Relaxed structures from a DFT study of Sb on Ag's site at the coherent twin boundary on (111) in Ag (Fm-3m)

They can include metastable forms, forms that only their symmetry keeps from distorting, and reference structures, such as a clean host or a free molecule. Many lattices were held, and may come from another functional. Learned potentials proposed many of the starting structures, and made any amorphous part.

A periodic cell with the fault and no guest (Ag), relaxed in r2SCAN:
{"group": "P6_3/mmc", "cell": {"a": 2.904, "c": 33.229}, "sites": [["Ag", "2c", "1/3", "2/3", 0.25], ["Ag", "4e", 0, 0, 0.1071], ["Ag", "4f", "1/3", "2/3", 0.0357], ["Ag", "4f", "1/3", "2/3", 0.6785]]}

A periodic cell with the fault and a point defect at one site (167 Ag and 1 Sb atoms), relaxed in r2SCAN:
168
Lattice="8.7106 -5.0291 0 0 10.0582 0 0 0 33.2291" pbc="T T T"
Ag 5.801 -3.349 2.333
Ag 1.453 -0.839 2.328
Ag 4.354 -0.835 2.337
Ag 7.257 -0.841 2.337
Ag 0 1.678 2.328
Ag 2.91 1.68 2.333
Ag 5.81 1.676 2.337
Ag 1.454 4.188 2.337
Ag 4.356 4.194 2.337
Ag 7.258 4.19 2.328
Ag 0 6.698 2.333
Ag 2.9 6.705 2.337
Ag 7.237 -4.178 4.675
Ag 2.911 -1.68 4.708
Ag 5.802 -1.673 4.711
Ag 4.361 0.841 4.711
Ag 7.258 0.832 4.711
Ag 1.474 0.851 4.675
Ag 5.8 3.349 4.708
Ag 0 3.361 4.708
Ag 2.909 3.356 4.711
Ag 1.452 5.861 4.711
Ag 4.35 5.87 4.711
Ag 0 8.356 4.675
Ag 4.348 -2.51 7.103
Ag 7.229 -2.478 7.103
Sb 0 0 7.103
Ag 2.951 0.008 7.103
Ag 5.807 0 7.103
Ag 4.362 2.519 7.103
Ag 7.242 2.47 7.103
Ag 1.482 2.552 7.103
Ag 0 5.021 7.103
Ag 2.904 5.029 7.103
Ag 5.76 5.037 7.103
Ag 1.469 7.499 7.103
Ag 7.237 -4.178 9.53
Ag 2.911 -1.68 9.497
Ag 5.802 -1.673 9.494
Ag 4.361 0.841 9.494
Ag 7.258 0.832 9.494
Ag 1.474 0.851 9.53
Ag 5.8 3.349 9.497
Ag 0 3.361 9.497
Ag 2.909 3.356 9.494
Ag 1.452 5.861 9.494
Ag 4.35 5.87 9.494
Ag 0 8.356 9.53
Ag 5.801 -3.349 11.872
Ag 1.453 -0.839 11.877
Ag 4.354 -0.835 11.868
Ag 7.257 -0.841 11.868
Ag 0 1.678 11.877
Ag 2.91 1.68 11.872
Ag 5.81 1.676 11.868
Ag 1.454 4.188 11.868
Ag 4.356 4.194 11.868
Ag 7.258 4.19 11.877
Ag 0 6.698 11.872
Ag 2.9 6.705 11.868
Ag 4.354 -2.514 14.235
Ag 7.258 -2.516 14.242
Ag 0 0 14.249
Ag 2.903 0.001 14.242
Ag 5.807 0 14.236
Ag 1.453 2.513 14.242
Ag 4.357 2.516 14.235
Ag 7.26 2.514 14.242
Ag 0 5.027 14.235
Ag 2.904 5.029 14.236
Ag 5.808 5.03 14.242
Ag 1.45 7.544 14.242
Ag 7.258 -4.19 16.613
Ag 2.903 -1.676 16.609
Ag 5.806 -1.676 16.606
Ag 1.453 0.839 16.613
Ag 4.357 0.839 16.606
Ag 7.259 0.837 16.606
Ag 0 3.352 16.609
Ag 2.905 3.353 16.606
Ag 5.808 3.353 16.609
Ag 1.452 5.866 16.606
Ag 4.354 5.868 16.606
Ag 0 8.381 16.613
Ag 5.806 -3.352 18.978
Ag 1.452 -0.838 18.979
Ag 4.355 -0.836 18.977
Ag 7.257 -0.84 18.977
Ag 0 1.677 18.979
Ag 2.905 1.677 18.978
Ag 5.809 1.676 18.977
Ag 1.453 4.19 18.977
Ag 4.356 4.193 18.977
Ag 7.259 4.191 18.979
Ag 0 6.704 18.978
Ag 2.902 6.705 18.977
Ag 4.354 -2.514 21.345
Ag 7.259 -2.516 21.345
Ag 0 0 21.347
Ag 2.903 0.001 21.345
Ag 5.807 0 21.345
Ag 1.452 2.514 21.345
Ag 4.356 2.515 21.345
Ag 7.26 2.515 21.345
Ag 0 5.028 21.345
Ag 2.904 5.029 21.345
Ag 5.808 5.03 21.345
Ag 1.451 7.544 21.345
Ag 7.258 -4.19 23.717
Ag 2.902 -1.675 23.717
Ag 5.808 -1.677 23.717
Ag 1.453 0.839 23.717
Ag 4.355 0.838 23.717
Ag 7.259 0.839 23.717
Ag 0 3.351 23.717
Ag 2.903 3.353 23.717
Ag 5.809 3.354 23.717
Ag 1.452 5.868 23.717
Ag 4.356 5.867 23.717
Ag 0 8.381 23.717
Ag 4.354 -2.514 26.089
Ag 7.259 -2.516 26.089
Ag 0 0 26.087
Ag 2.903 0.001 26.089
Ag 5.807 0 26.089
Ag 1.452 2.514 26.089
Ag 4.356 2.515 26.089
Ag 7.26 2.515 26.089
Ag 0 5.028 26.089
Ag 2.904 5.029 26.089
Ag 5.808 5.03 26.089
Ag 1.451 7.544 26.089
Ag 5.806 -3.352 28.457
Ag 1.452 -0.838 28.455
Ag 4.355 -0.836 28.457
Ag 7.257 -0.84 28.457
Ag 0 1.677 28.455
Ag 2.905 1.677 28.457
Ag 5.809 1.676 28.457
Ag 1.453 4.19 28.457
Ag 4.356 4.193 28.457
Ag 7.259 4.191 28.455
Ag 0 6.704 28.457
Ag 2.902 6.705 28.457
Ag 7.258 -4.19 30.821
Ag 2.903 -1.676 30.825
Ag 5.806 -1.676 30.828
Ag 1.453 0.839 30.821
Ag 4.357 0.839 30.828
Ag 7.259 0.837 30.828
Ag 0 3.352 30.825
Ag 2.905 3.353 30.828
Ag 5.808 3.353 30.825
Ag 1.452 5.866 30.828
Ag 4.354 5.868 30.828
Ag 0 8.381 30.821
Ag 4.354 -2.514 33.199
Ag 7.258 -2.516 33.192
Ag 0 0 33.185
Ag 2.903 0.001 33.192
Ag 5.807 0 33.198
Ag 1.453 2.513 33.192
Ag 4.357 2.516 33.199
Ag 7.26 2.514 33.192
Ag 0 5.027 33.199
Ag 2.904 5.029 33.198
Ag 5.808 5.03 33.192
Ag 1.45 7.544 33.192

A periodic cell with the fault and a point defect at one site (167 Ag and 1 Sb atoms), relaxed in r2SCAN:
168
Lattice="8.7106 -5.0291 0 0 10.0582 0 0 0 33.2291" pbc="T T T"
Ag 8.687 -3.339 2.304
Ag 4.366 -0.844 2.333
Ag 7.256 -0.835 2.342
Ag 2.927 1.69 2.304
Ag 5.811 1.677 2.342
Ag 8.709 1.672 2.342
Ag 1.452 4.203 2.333
Ag 4.358 4.194 2.342
Ag 7.249 4.185 2.333
Ag 2.905 6.701 2.342
Ag 5.803 6.706 2.342
Ag 1.452 9.193 2.304
Ag 5.807 -1.676 4.726
Ag 8.687 -1.637 4.727
Sb 1.452 0.838 4.729
Ag 4.402 0.839 4.727
Ag 7.259 0.838 4.726
Ag 8.688 3.312 4.727
Ag 2.927 3.393 4.727
Ag 5.807 3.353 4.726
Ag 1.452 5.867 4.726
Ag 4.355 5.867 4.726
Ag 7.213 5.868 4.727
Ag 2.926 8.342 4.727
Ag 7.247 -2.508 7.125
Ag 5.811 -0.001 7.115
Ag 8.709 0.004 7.115
Ag 4.367 2.521 7.125
Ag 7.256 2.512 7.115
Ag 2.905 5.033 7.115
Ag 5.803 5.028 7.115
Ag 1.452 7.53 7.125
Ag 4.358 7.541 7.115
Ag 2.927 -0.014 7.153
Ag 1.452 2.542 7.153
Ag 8.687 5.016 7.153
Ag 7.256 -4.189 9.496
Ag 5.803 -1.674 9.498
Ag 8.707 -1.675 9.496
Ag 1.452 0.838 9.499
Ag 4.358 0.84 9.496
Ag 7.259 0.838 9.494
Ag 2.907 3.354 9.496
Ag 5.811 3.355 9.498
Ag 1.452 5.863 9.498
Ag 4.355 5.867 9.494
Ag 0 8.378 9.496
Ag 2.903 8.378 9.496
Ag 5.808 -3.352 11.863
Ag 1.452 -0.838 11.866
Ag 4.354 -0.838 11.865
Ag 7.259 -0.839 11.863
Ag 0 1.676 11.866
Ag 2.903 1.676 11.866
Ag 5.807 1.677 11.863
Ag 1.452 4.19 11.865
Ag 4.355 4.19 11.863
Ag 7.26 4.192 11.865
Ag 0.001 6.706 11.863
Ag 2.903 6.706 11.863
Ag 4.355 -2.515 14.232
Ag 7.259 -2.515 14.234
Ag 0 0 14.236
Ag 2.903 0 14.236
Ag 5.807 0 14.232
Ag 1.452 2.514 14.236
Ag 4.355 2.514 14.234
Ag 7.259 2.514 14.232
Ag 0 5.029 14.232
Ag 2.904 5.029 14.232
Ag 5.807 5.029 14.232
Ag 1.452 7.544 14.234
Ag 7.258 -4.191 16.603
Ag 2.904 -1.677 16.603
Ag 5.807 -1.676 16.603
Ag 1.452 0.838 16.605
Ag 4.356 0.838 16.603
Ag 7.259 0.838 16.601
Ag 0 3.353 16.603
Ag 2.904 3.353 16.603
Ag 5.807 3.353 16.603
Ag 1.452 5.867 16.603
Ag 4.355 5.867 16.601
Ag 0 8.382 16.603
Ag 5.807 -3.353 18.971
Ag 1.452 -0.838 18.973
Ag 4.354 -0.837 18.972
Ag 7.259 -0.838 18.971
Ag 0 1.676 18.973
Ag 2.904 1.676 18.973
Ag 5.807 1.676 18.971
Ag 1.452 4.189 18.972
Ag 4.355 4.191 18.971
Ag 7.26 4.192 18.972
Ag 0 6.706 18.971
Ag 2.904 6.706 18.971
Ag 4.354 -2.514 21.341
Ag 7.259 -2.515 21.34
Ag 0 0 21.34
Ag 2.904 0 21.34
Ag 5.806 0.001 21.341
Ag 1.452 2.515 21.34
Ag 4.355 2.514 21.34
Ag 7.26 2.515 21.341
Ag -0.001 5.028 21.341
Ag 2.904 5.028 21.341
Ag 5.808 5.03 21.341
Ag 1.452 7.544 21.34
Ag 7.26 -4.191 23.714
Ag 2.903 -1.676 23.714
Ag 5.807 -1.676 23.715
Ag 1.452 0.838 23.713
Ag 4.354 0.838 23.714
Ag 7.259 0.838 23.714
Ag 0 3.352 23.714
Ag 2.903 3.352 23.714
Ag 5.807 3.353 23.715
Ag 1.452 5.867 23.715
Ag 4.355 5.867 23.714
Ag 0.001 8.383 23.714
Ag 7.259 -2.514 26.086
Ag 0 0 26.086
Ag 2.904 0 26.086
Ag 5.807 0.002 26.087
Ag 8.709 -0.001 26.087
Ag 1.452 2.515 26.086
Ag 4.356 2.515 26.086
Ag 7.26 2.514 26.087
Ag 2.905 5.028 26.087
Ag 5.807 5.031 26.087
Ag 1.452 7.543 26.086
Ag 4.354 7.543 26.087
Ag 5.806 -3.352 28.457
Ag 1.452 -0.839 28.453
Ag 4.355 -0.838 28.456
Ag 7.258 -0.838 28.457
Ag -0.001 1.677 28.453
Ag 2.904 1.677 28.453
Ag 5.808 1.677 28.457
Ag 1.452 4.191 28.456
Ag 4.356 4.191 28.457
Ag 7.259 4.191 28.456
Ag 0 6.705 28.457
Ag 2.903 6.705 28.457
Ag 7.259 -4.19 30.824
Ag 2.903 -1.676 30.824
Ag 5.806 -1.676 30.829
Ag 1.452 0.838 30.818
Ag 4.355 0.839 30.824
Ag 7.259 0.838 30.827
Ag 0 3.352 30.824
Ag 2.904 3.352 30.824
Ag 5.808 3.353 30.829
Ag 1.452 5.866 30.829
Ag 4.355 5.867 30.827
Ag 0.001 8.382 30.824
Ag 7.254 -2.512 33.192
Ag 2.905 -0.001 33.188
Ag 5.808 0.002 33.196
Ag 8.708 0 33.196
Ag 1.452 2.516 33.188
Ag 4.36 2.517 33.192
Ag 7.26 2.513 33.196
Ag 2.906 5.029 33.196
Ag 5.806 5.031 33.196
Ag 8.71 5.028 33.188
Ag 1.452 7.538 33.192
Ag 4.354 7.542 33.196

A periodic cell with the fault and a point defect at one site (167 Ag and 1 Sb atoms), relaxed in r2SCAN:
168
Lattice="8.7106 -5.0291 0 0 10.0582 0 0 0 33.2291" pbc="T T T"
Ag 5.807 -3.353 2.354
Ag 8.664 -3.353 2.354
Ag 4.379 -0.878 2.354
Ag 7.259 -0.838 2.354
Sb 2.904 1.676 2.354
Ag 5.854 1.676 2.354
Ag 1.428 4.231 2.354
Ag 4.379 4.231 2.354
Ag 7.259 4.191 2.354
Ag 0 6.705 2.354
Ag 2.904 6.705 2.354
Ag 1.429 9.18 2.354
Ag 5.81 -1.68 4.738
Ag 8.7 -1.67 4.747
Ag 7.263 0.837 4.738
Ag 8.708 3.349 4.738
Ag 5.818 3.359 4.747
Ag 1.45 5.871 4.738
Ag 4.357 5.871 4.738
Ag 7.254 5.867 4.738
Ag 2.904 8.37 4.747
Ag 1.428 0.824 4.776
Ag 4.379 0.824 4.776
Ag 2.904 3.38 4.776
Ag 4.358 -2.515 7.117
Ag 7.257 -2.516 7.117
Ag 2.904 -0.002 7.124
Ag 5.812 -0.003 7.121
Ag 1.45 2.515 7.124
Ag 4.357 2.515 7.124
Ag 7.26 2.513 7.117
Ag 0.001 5.031 7.117
Ag 2.904 5.035 7.121
Ag 5.806 5.031 7.117
Ag 8.706 5.026 7.121
Ag 1.45 7.543 7.117
Ag 7.26 -4.191 9.491
Ag 2.904 -1.677 9.489
Ag 5.807 -1.676 9.491
Ag 1.452 0.838 9.493
Ag 4.355 0.838 9.493
Ag 7.258 0.838 9.491
Ag -0.001 3.353 9.489
Ag 2.904 3.352 9.493
Ag 5.808 3.353 9.489
Ag 1.452 5.867 9.491
Ag 4.355 5.867 9.491
Ag 0 8.383 9.491
Ag 5.807 -3.353 11.859
Ag 1.452 -0.838 11.861
Ag 4.355 -0.838 11.861
Ag 7.259 -0.839 11.861
Ag 0 1.677 11.861
Ag 2.904 1.676 11.862
Ag 5.807 1.677 11.861
Ag 1.452 4.191 11.861
Ag 4.355 4.191 11.861
Ag 7.258 4.191 11.861
Ag 0 6.705 11.859
Ag 2.904 6.706 11.861
Ag 4.356 -2.515 14.23
Ag 7.258 -2.515 14.23
Ag 0.001 0.001 14.23
Ag 2.904 0 14.23
Ag 5.806 0.001 14.23
Ag 1.452 2.514 14.23
Ag 4.355 2.514 14.23
Ag 7.259 2.514 14.23
Ag 0 5.03 14.23
Ag 2.904 5.028 14.23
Ag 5.807 5.03 14.23
Ag 1.451 7.544 14.23
Ag 7.259 -4.19 16.599
Ag 2.904 -1.675 16.598
Ag 5.806 -1.677 16.599
Ag 1.451 0.838 16.6
Ag 4.356 0.838 16.6
Ag 7.259 0.839 16.599
Ag 0.001 3.352 16.598
Ag 2.904 3.353 16.6
Ag 5.806 3.352 16.598
Ag 1.451 5.867 16.599
Ag 4.356 5.867 16.599
Ag 0.001 8.382 16.599
Ag 5.807 -3.353 18.969
Ag 1.452 -0.838 18.969
Ag 4.355 -0.838 18.969
Ag 7.259 -0.838 18.969
Ag 0 1.676 18.969
Ag 2.904 1.676 18.969
Ag 5.807 1.676 18.969
Ag 1.452 4.191 18.969
Ag 4.355 4.191 18.969
Ag 7.259 4.191 18.969
Ag 0 6.705 18.969
Ag 2.904 6.706 18.969
Ag 4.356 -2.514 21.338
Ag 7.259 -2.515 21.338
Ag 0.001 0.001 21.338
Ag 2.904 0 21.337
Ag 5.806 0.001 21.338
Ag 1.451 2.515 21.337
Ag 4.356 2.515 21.337
Ag 7.259 2.514 21.338
Ag 0.001 5.029 21.338
Ag 2.904 5.028 21.338
Ag 5.806 5.029 21.338
Ag 1.451 7.544 21.338
Ag 7.259 -4.19 23.712
Ag 2.904 -1.676 23.711
Ag 5.806 -1.677 23.712
Ag 1.452 0.838 23.711
Ag 4.355 0.838 23.711
Ag 7.259 0.839 23.712
Ag 0 3.352 23.711
Ag 2.904 3.353 23.711
Ag 5.807 3.352 23.711
Ag 1.451 5.867 23.712
Ag 4.356 5.867 23.712
Ag 0.001 8.381 23.712
Ag 4.355 -2.515 26.085
Ag 7.258 -2.514 26.085
Ag 0 0 26.084
Ag 2.904 -0.001 26.081
Ag 5.807 0 26.084
Ag 1.451 2.515 26.081
Ag 4.356 2.515 26.081
Ag 7.259 2.515 26.085
Ag -0.001 5.029 26.085
Ag 2.904 5.029 26.084
Ag 5.808 5.029 26.085
Ag 1.452 7.543 26.085
Ag 2.904 1.676 28.446
Ag 5.807 -3.353 28.454
Ag 1.452 -0.838 28.452
Ag 4.355 -0.838 28.452
Ag 7.258 -0.838 28.457
Ag 0 1.677 28.452
Ag 5.807 1.677 28.452
Ag 1.451 4.191 28.452
Ag 4.356 4.191 28.452
Ag 7.26 4.192 28.457
Ag 0 6.705 28.454
Ag 2.904 6.704 28.457
Ag 7.258 -4.189 30.824
Ag 5.806 -1.678 30.824
Ag 8.706 -1.674 30.82
Ag 1.451 0.838 30.816
Ag 4.356 0.838 30.816
Ag 7.26 0.84 30.824
Ag 2.904 3.354 30.816
Ag 5.812 3.356 30.82
Ag 1.45 5.867 30.824
Ag 4.357 5.867 30.824
Ag 0.001 8.38 30.824
Ag 2.904 8.376 30.82
Ag 7.254 -2.514 33.198
Ag 2.904 -0.027 33.16
Ag 5.817 -0.006 33.189
Ag 8.708 0.003 33.198
Ag 1.428 2.528 33.16
Ag 4.379 2.528 33.16
Ag 7.263 2.515 33.198
Ag 2.904 5.041 33.189
Ag 5.81 5.032 33.198
Ag 8.7 5.023 33.189
Ag 1.45 7.539 33.198
Ag 4.357 7.539 33.198

A periodic cell with the fault and a point defect at one site (167 Ag and 1 Sb atoms), relaxed in r2SCAN:
168
Lattice="8.7106 -5.0291 0 0 10.0582 0 0 0 33.2291" pbc="T T T"
Ag 5.797 -3.347 2.376
Ag 1.475 -0.852 2.405
Ag 4.36 -0.839 2.367
Ag 7.257 -0.834 2.367
Ag 0 1.704 2.405
Ag 2.914 1.682 2.376
Ag 5.804 1.673 2.367
Ag 1.453 4.195 2.367
Ag 4.351 4.19 2.367
Ag 7.235 4.177 2.405
Ag 0 6.694 2.376
Ag 2.906 6.702 2.367
Ag 7.258 -4.19 4.749
Ag 2.908 -1.679 4.745
Ag 5.808 -1.675 4.741
Ag 1.453 0.839 4.749
Ag 4.356 0.836 4.741
Ag 7.257 0.838 4.741
Ag 5.802 3.35 4.745
Ag 0 3.358 4.745
Ag 2.902 3.354 4.741
Ag 1.454 5.868 4.741
Ag 4.354 5.865 4.741
Ag 0 8.38 4.749
Ag 4.356 -2.515 7.112
Ag 7.259 -2.515 7.117
Ag 0 0 7.123
Ag 2.903 0 7.117
Ag 5.807 0 7.114
Ag 1.452 2.514 7.117
Ag 4.355 2.514 7.112
Ag 7.259 2.515 7.117
Ag 0 5.029 7.112
Ag 2.904 5.029 7.114
Ag 5.807 5.029 7.117
Ag 1.451 7.544 7.117
Ag 7.258 -4.19 9.491
Ag 2.903 -1.676 9.488
Ag 5.806 -1.676 9.487
Ag 1.453 0.839 9.491
Ag 4.356 0.839 9.487
Ag 7.259 0.837 9.487
Ag 0 3.352 9.488
Ag 2.904 3.353 9.487
Ag 5.808 3.353 9.488
Ag 1.452 5.866 9.487
Ag 4.354 5.868 9.487
Ag 0 8.381 9.491
Ag 5.807 -3.353 11.858
Ag 1.452 -0.838 11.858
Ag 4.355 -0.836 11.857
Ag 7.257 -0.839 11.857
Ag 0 1.677 11.858
Ag 2.904 1.677 11.858
Ag 5.809 1.676 11.857
Ag 1.453 4.19 11.857
Ag 4.356 4.193 11.857
Ag 7.259 4.191 11.858
Ag 0 6.705 11.858
Ag 2.902 6.705 11.857
Ag 4.355 -2.514 14.226
Ag 7.259 -2.515 14.227
Ag 0 0 14.227
Ag 2.902 0 14.227
Ag 5.807 0 14.227
Ag 1.451 2.514 14.227
Ag 4.356 2.515 14.226
Ag 7.259 2.515 14.227
Ag 0 5.029 14.226
Ag 2.904 5.029 14.227
Ag 5.808 5.029 14.227
Ag 1.451 7.545 14.227
Ag 7.258 -4.191 16.596
Ag 2.903 -1.676 16.596
Ag 5.808 -1.677 16.596
Ag 1.452 0.838 16.596
Ag 4.355 0.837 16.596
Ag 7.258 0.839 16.596
Ag 0 3.352 16.596
Ag 2.902 3.353 16.596
Ag 5.808 3.353 16.596
Ag 1.452 5.868 16.596
Ag 4.356 5.866 16.596
Ag 0 8.381 16.596
Ag 5.809 -3.354 18.966
Ag 1.452 -0.838 18.965
Ag 4.356 -0.838 18.966
Ag 7.258 -0.838 18.966
Ag 0 1.677 18.965
Ag 2.902 1.675 18.966
Ag 5.807 1.676 18.966
Ag 1.452 4.191 18.966
Ag 4.355 4.192 18.966
Ag 7.259 4.191 18.965
Ag 0 6.708 18.966
Ag 2.903 6.705 18.966
Ag 4.356 -2.515 21.334
Ag 7.259 -2.514 21.334
Ag 0 0 21.332
Ag 2.904 0 21.334
Ag 5.807 0 21.336
Ag 1.452 2.515 21.334
Ag 4.355 2.514 21.334
Ag 7.258 2.514 21.334
Ag 0 5.03 21.334
Ag 2.904 5.029 21.336
Ag 5.806 5.029 21.334
Ag 1.452 7.543 21.334
Ag 7.258 -4.191 23.704
Ag 2.903 -1.676 23.707
Ag 5.807 -1.676 23.709
Ag 1.452 0.838 23.704
Ag 4.356 0.838 23.709
Ag 7.259 0.838 23.709
Ag 0 3.353 23.707
Ag 2.903 3.353 23.709
Ag 5.807 3.353 23.707
Ag 1.452 5.867 23.709
Ag 4.355 5.867 23.709
Ag 0 8.381 23.704
Ag 4.354 -2.514 26.084
Ag 7.259 -2.515 26.079
Ag 0 0 26.073
Ag 2.903 0 26.079
Ag 5.807 0 26.082
Ag 1.452 2.514 26.079
Ag 4.357 2.515 26.084
Ag 7.259 2.515 26.079
Ag 0 5.028 26.084
Ag 2.904 5.029 26.082
Ag 5.807 5.03 26.079
Ag 1.451 7.544 26.079
Ag 5.802 -3.35 28.447
Ag 1.453 -0.839 28.443
Ag 0 1.678 28.443
Ag 2.908 1.679 28.447
Ag 7.258 4.19 28.443
Ag 0 6.7 28.447
Ag 4.356 -0.836 28.451
Ag 7.257 -0.839 28.451
Ag 5.809 1.675 28.451
Ag 1.454 4.19 28.451
Ag 4.355 4.193 28.451
Ag 2.902 6.704 28.451
Ag 7.235 -4.177 30.788
Ag 2.914 -1.682 30.817
Ag 5.804 -1.673 30.826
Ag 4.36 0.839 30.826
Ag 7.257 0.834 30.826
Ag 1.475 0.852 30.788
Ag 5.797 3.347 30.817
Ag 0 3.364 30.817
Ag 2.906 3.356 30.826
Ag 1.453 5.863 30.826
Ag 4.351 5.868 30.826
Ag 0 8.355 30.788
Ag 4.355 -2.515 33.211
Ag 7.236 -2.474 33.211
Sb 0 0 33.211
Ag 2.95 0 33.211
Ag 5.807 0 33.211
Ag 4.355 2.515 33.211
Ag 7.236 2.474 33.211
Ag 1.475 2.555 33.211
Ag 0 5.029 33.211
Ag 2.904 5.029 33.211
Ag 5.761 5.029 33.211
Ag 1.475 7.503 33.211
